Relaxed structures from a DFT study of a free-standing (011) film of 8 cation layers cut from polar orthorhombic (Pca21) ZrO2; polar axis c, 1×2 cell, with 1 × (OH⁻ added on the positive face and H⁺ added on the negative face) per 76 Å² cell

They can include metastable forms, forms that only their symmetry keeps from distorting, and reference structures, such as a clean host or a free molecule. Many lattices were held, and may come from another functional. Learned potentials proposed many of the starting structures, and made any amorphous part.

A film (2 H, 65 O and 32 Zr atoms), relaxed in r2SCAN+rVV10:
99
Lattice="5.2732 0 0 0 14.3499 0 0 0 29.8" pbc="T T F"
H 0.349 13.352 7.001
O 5.271 14.006 7.603
O 4.12 1.805 9.417
O 4.116 8.751 9.41
Zr 0.183 0.154 9.482
O 1.405 1.831 9.46
O 1.385 8.881 9.512
O 1.083 5.337 9.671
O 3.795 4.744 9.842
Zr 0.22 7.223 9.786
O 0.937 12.421 9.816
O 3.615 11.53 9.876
Zr 0.1 3.431 9.96
Zr 0.08 10.545 9.964
Zr 2.827 1.648 11.037
O 4.017 14.132 11.003
Zr 2.857 8.844 11.091
Zr 2.515 12.523 11.218
O 1.383 0.094 11.319
Zr 2.59 5.349 11.282
O 4.121 7.002 11.253
O 1.456 7.234 11.432
O 1.674 3.436 11.538
O 1.695 10.54 11.618
O 4.446 2.872 11.673
O 4.547 9.891 11.704
O 3.898 12.306 12.895
O 3.837 5.143 13.003
Zr 5.112 14.238 12.959
O 1.282 12.614 13.146
O 3.325 1.023 13.168
O 1.224 5.418 13.223
Zr 5.107 7.074 13.181
Zr 0.169 3.605 13.327
O 3.295 8.223 13.275
Zr 0.195 10.794 13.311
O 0.742 1.565 13.673
O 0.719 8.765 13.791
O 4.1 3.347 14.832
O 4.086 10.551 14.814
Zr 2.837 12.433 14.793
Zr 2.515 1.709 14.926
Zr 2.793 5.244 14.885
O 1.492 3.589 15.009
Zr 2.499 8.918 14.992
O 1.475 10.824 15.015
O 4.602 13.652 14.956
O 4.558 6.471 15.082
O 1.914 6.941 15.542
O 1.944 14.098 15.497
O 3.838 1.539 16.566
O 3.845 8.745 16.617
Zr 0.149 14.309 16.732
O 1.206 1.787 16.778
Zr 5.116 3.409 16.787
O 3.346 4.642 16.849
O 1.208 9.014 16.843
Zr 5.102 10.612 16.751
O 3.348 11.873 16.806
Zr 0.154 7.16 16.853
O 0.714 5.153 17.277
O 0.717 12.334 17.284
O 4.052 14.08 18.326
Zr 2.766 1.661 18.416
O 4.062 6.924 18.414
Zr 2.78 8.833 18.467
Zr 2.461 12.479 18.53
O 1.407 0.01 18.608
Zr 2.454 5.322 18.555
O 1.439 7.192 18.629
O 4.544 2.816 18.688
O 4.528 10.118 18.692
O 1.851 3.33 19.054
O 1.886 10.539 19.116
O 3.825 5.048 20.109
O 3.814 12.357 20.179
Zr 5.103 14.175 20.155
O 3.338 1.025 20.376
O 1.249 5.382 20.44
Zr 5.076 6.94 20.375
O 3.363 8.286 20.419
O 1.2 12.583 20.44
Zr 0.091 3.535 20.607
Zr 0.059 10.73 20.583
O 0.726 1.516 20.865
O 0.709 8.745 20.883
Zr 2.703 12.377 21.95
Zr 2.427 1.69 22.011
O 3.923 3.224 22.031
Zr 2.766 5.231 21.956
Zr 2.391 8.891 22.029
O 3.892 10.513 22.04
O 4.538 6.24 22.122
O 4.609 13.577 22.191
O 1.459 3.538 22.251
O 1.418 10.804 22.287
O 2.119 7.053 22.714
H 0.078 13.727 22.799
O 2.071 14.162 22.771

A film (2 H, 65 O and 32 Zr atoms), relaxed in r2SCAN+rVV10:
99
Lattice="5.2732 0 0 0 14.3499 0 0 0 29.9" pbc="T T F"
H 4.72 7.179 7.001
O 5.183 6.75 7.721
O 4.121 1.597 9.487
O 4.099 8.947 9.501
O 1.394 1.727 9.595
Zr 0.16 7.296 9.594
O 1.381 8.973 9.553
O 1.03 12.511 9.765
Zr 0.223 0.079 9.856
O 0.933 5.261 9.936
O 3.737 11.832 9.939
O 3.609 4.359 10.009
Zr 0.075 3.39 10.052
Zr 0.078 10.577 10.052
O 4.016 6.953 11.127
Zr 2.81 8.807 11.139
Zr 2.856 1.683 11.174
O 4.097 14.163 11.297
Zr 2.505 5.356 11.355
Zr 2.561 12.517 11.359
O 1.434 0.076 11.514
O 1.387 7.268 11.454
O 1.658 10.595 11.628
O 1.695 3.365 11.725
O 4.559 2.702 11.795
O 4.452 9.993 11.77
O 3.89 5.126 13.018
Zr 5.103 7.06 13.094
O 3.833 12.3 13.057
Zr 5.097 14.249 13.226
O 3.29 1.035 13.343
O 1.272 5.434 13.266
O 3.309 8.188 13.29
O 1.22 12.584 13.287
Zr 0.189 3.611 13.416
Zr 0.159 10.767 13.409
O 0.732 8.74 13.792
O 0.708 1.57 13.885
O 4.09 3.367 14.92
Zr 2.838 5.258 14.926
O 4.074 10.513 14.91
Zr 2.782 12.403 14.937
Zr 2.494 8.868 15.043
Zr 2.501 1.741 15.068
O 1.482 3.633 15.108
O 4.592 6.485 15.088
O 1.464 10.767 15.103
O 4.558 13.614 15.13
O 1.934 6.922 15.626
O 1.914 14.095 15.609
O 3.84 1.543 16.678
O 3.827 8.722 16.691
Zr 5.094 10.583 16.849
O 1.208 1.806 16.903
Zr 5.105 3.42 16.873
O 3.352 4.677 16.922
Zr 0.134 7.132 16.902
O 1.189 8.978 16.905
O 3.321 11.819 16.919
Zr 0.152 14.318 16.868
O 0.704 5.148 17.382
O 0.704 12.319 17.37
O 4.041 14.063 18.433
Zr 2.762 1.663 18.533
O 4.052 6.922 18.491
Zr 2.764 8.811 18.539
Zr 2.45 5.326 18.641
Zr 2.442 12.455 18.633
O 1.423 7.185 18.709
O 1.397 14.347 18.712
O 4.535 2.824 18.783
O 4.519 10.089 18.783
O 1.852 3.332 19.162
O 1.866 10.515 19.199
O 3.819 5.047 20.193
O 3.796 12.336 20.279
Zr 5.092 14.159 20.265
Zr 5.063 6.933 20.448
O 3.332 1.015 20.48
O 1.248 5.386 20.534
O 3.344 8.273 20.503
O 1.182 12.559 20.533
Zr 0.084 3.539 20.698
Zr 0.042 10.704 20.676
O 0.717 1.511 20.952
O 0.694 8.727 20.985
Zr 2.761 5.229 22.05
Zr 2.688 12.358 22.049
Zr 2.41 1.687 22.108
O 3.91 3.22 22.118
Zr 2.385 8.874 22.123
O 3.882 10.496 22.142
O 4.534 6.231 22.203
O 1.446 3.534 22.345
O 4.597 13.56 22.293
O 1.406 10.786 22.378
O 2.123 7.044 22.828
H 0.069 13.706 22.899
O 2.055 14.15 22.855

A film (2 H, 65 O and 32 Zr atoms), relaxed in r2SCAN+rVV10:
99
Lattice="5.2732 0 0 0 14.3499 0 0 0 29.9" pbc="T T F"
H 0.357 13.362 6.992
O 5.266 14.007 7.596
O 4.114 1.8 9.403
O 4.126 8.774 9.378
Zr 0.18 0.156 9.475
O 1.401 1.831 9.45
O 1.396 8.901 9.483
O 1.057 5.346 9.655
O 3.764 4.703 9.831
Zr 0.227 7.248 9.751
O 0.944 12.432 9.806
Zr 0.09 3.424 9.946
O 3.618 11.539 9.873
Zr 0.084 10.562 9.95
Zr 2.822 1.648 11.03
O 4.015 14.137 11
Zr 2.862 8.858 11.061
O 4.111 7.004 11.203
Zr 2.516 12.537 11.217
O 1.38 0.101 11.315
Zr 2.576 5.355 11.258
O 1.446 7.254 11.405
O 1.667 3.439 11.527
O 1.699 10.546 11.605
O 4.452 2.85 11.665
O 4.553 9.891 11.687
O 3.903 12.314 12.889
O 3.842 5.145 12.962
Zr 5.109 14.246 12.968
Zr 5.105 7.082 13.135
O 1.286 12.623 13.137
O 3.317 1.02 13.17
O 1.229 5.426 13.19
O 3.294 8.213 13.241
Zr 0.168 3.61 13.302
Zr 0.2 10.802 13.296
O 0.74 1.577 13.673
O 0.717 8.762 13.769
O 4.081 3.353 14.803
Zr 2.792 5.249 14.843
O 4.091 10.551 14.793
Zr 2.848 12.445 14.794
Zr 2.504 1.71 14.927
O 1.472 3.607 15
O 4.568 6.453 15.041
Zr 2.502 8.926 14.956
O 1.484 10.826 14.992
O 4.608 13.66 14.962
O 1.916 6.934 15.519
O 1.947 14.108 15.501
O 3.845 1.55 16.561
O 3.849 8.729 16.565
Zr 5.109 3.416 16.737
Zr 5.11 10.613 16.739
O 1.212 1.814 16.785
O 3.337 4.66 16.825
Zr 0.152 7.16 16.8
O 1.212 9.002 16.793
O 3.357 11.861 16.794
Zr 0.153 14.318 16.772
O 0.71 5.153 17.279
O 0.714 12.333 17.265
Zr 2.79 1.646 18.418
O 4.04 6.924 18.371
Zr 2.767 8.848 18.41
O 4.067 14.102 18.358
Zr 2.447 5.331 18.522
Zr 2.468 12.511 18.515
O 1.443 0.016 18.579
O 1.41 7.197 18.605
O 4.563 2.86 18.657
O 4.548 10.031 18.657
O 1.89 3.362 19.091
O 1.861 10.523 19.06
O 3.874 5.081 20.096
O 3.846 12.235 20.07
Zr 5.051 6.989 20.28
Zr 5.09 14.123 20.302
O 3.366 1.093 20.376
O 3.333 8.288 20.369
O 1.269 12.576 20.414
Zr 0.147 3.525 20.526
O 1.254 5.428 20.479
Zr 0.113 10.728 20.539
O 0.743 1.54 20.848
O 0.743 8.707 20.884
Zr 2.848 5.123 21.894
Zr 2.799 12.447 21.928
Zr 2.426 1.69 22.009
O 3.95 3.323 22.011
Zr 2.462 8.959 22.001
O 3.952 10.439 22.021
O 4.406 6.477 22.145
O 4.554 13.456 22.074
O 1.464 3.562 22.249
O 1.487 10.737 22.219
O 2.135 14.22 22.733
O 1.9 7 22.845
H 0.928 6.876 22.908

A film (2 H, 65 O and 32 Zr atoms), relaxed in r2SCAN+rVV10:
99
Lattice="5.2732 0 0 0 14.3499 0 0 0 31.9" pbc="T T F"
H 0.335 6.155 7.016
O 0.088 6.846 7.629
O 1.576 9.008 9.43
Zr 0.331 7.306 9.504
O 4.322 9.012 9.516
O 4.247 1.416 9.557
O 1.483 1.592 9.633
O 1.554 12.374 9.575
O 4.316 12.378 9.629
O 3.743 4.343 9.802
O 1.026 5.191 9.814
Zr 0.362 10.683 9.896
Zr 0.368 14.176 9.917
Zr 0.197 3.248 10.006
O 4.154 6.949 11.027
Zr 2.942 8.839 11.03
Zr 2.633 5.238 11.139
Zr 2.962 1.542 11.179
Zr 2.975 12.411 11.158
O 1.543 7.237 11.298
O 1.802 14.144 11.413
O 1.696 10.604 11.518
O 4.319 10.568 11.488
O 4.422 14.123 11.513
O 1.781 3.32 11.607
O 4.565 2.787 11.728
O 3.918 5.13 12.925
Zr 5.199 7 12.918
O 3.479 8.454 13.075
O 1.288 5.397 13.154
O 3.665 12.384 13.204
Zr 0.053 10.721 13.32
O 3.353 1.132 13.374
Zr 0.234 3.569 13.351
O 1.011 12.485 13.408
O 0.799 8.756 13.519
Zr 5.106 14.204 13.54
O 0.787 1.602 13.709
Zr 2.841 5.222 14.764
O 4.183 3.38 14.931
O 4.526 6.62 14.881
Zr 2.508 8.853 14.862
O 4.051 10.527 14.884
O 1.585 3.576 15.025
Zr 2.595 12.411 14.955
Zr 2.481 1.662 15.087
O 1.425 10.657 15.073
O 4.192 13.857 15.335
O 1.88 6.936 15.352
O 1.542 14.131 15.384
O 3.754 8.704 16.564
Zr 0.102 7.062 16.665
O 3.394 4.904 16.764
O 1.117 8.872 16.822
Zr 5.06 10.532 16.753
O 3.648 1.639 16.894
Zr 5.023 3.44 16.892
O 3.282 11.848 16.903
O 1.02 1.805 16.965
Zr 0.026 14.332 17.067
O 0.763 5.168 17.182
O 0.64 12.284 17.245
O 4.05 6.932 18.302
Zr 2.689 8.746 18.382
Zr 2.47 5.173 18.527
O 1.633 14.217 18.519
Zr 2.34 12.298 18.602
O 1.406 7.075 18.695
O 4.388 10.063 18.668
Zr 2.636 1.654 18.774
O 4.176 3.399 18.786
O 4.184 14.236 18.773
O 1.592 3.412 19.062
O 1.699 10.358 19.083
Zr 5.037 6.919 20.07
O 3.575 12.195 20.31
O 3.435 5.569 20.351
O 3.402 8.393 20.401
O 0.875 12.345 20.382
O 0.921 1.398 20.561
Zr 5.061 10.481 20.618
O 3.62 1.633 20.696
Zr 5.217 3.29 20.713
O 0.815 5.319 20.721
Zr 4.94 14.088 20.754
O 0.628 8.509 20.993
Zr 2.322 12.246 21.933
Zr 2.364 8.81 22.041
Zr 2.489 5.055 22.062
O 1.468 3.257 22.199
O 3.695 10.43 22.176
Zr 2.28 1.277 22.311
O 4.079 3.923 22.258
O 1.178 10.585 22.28
O 3.634 13.891 22.265
O 1.113 13.91 22.364
O 2.515 6.972 22.84
O 2.65 1.562 24.205
H 2.462 2.208 24.884
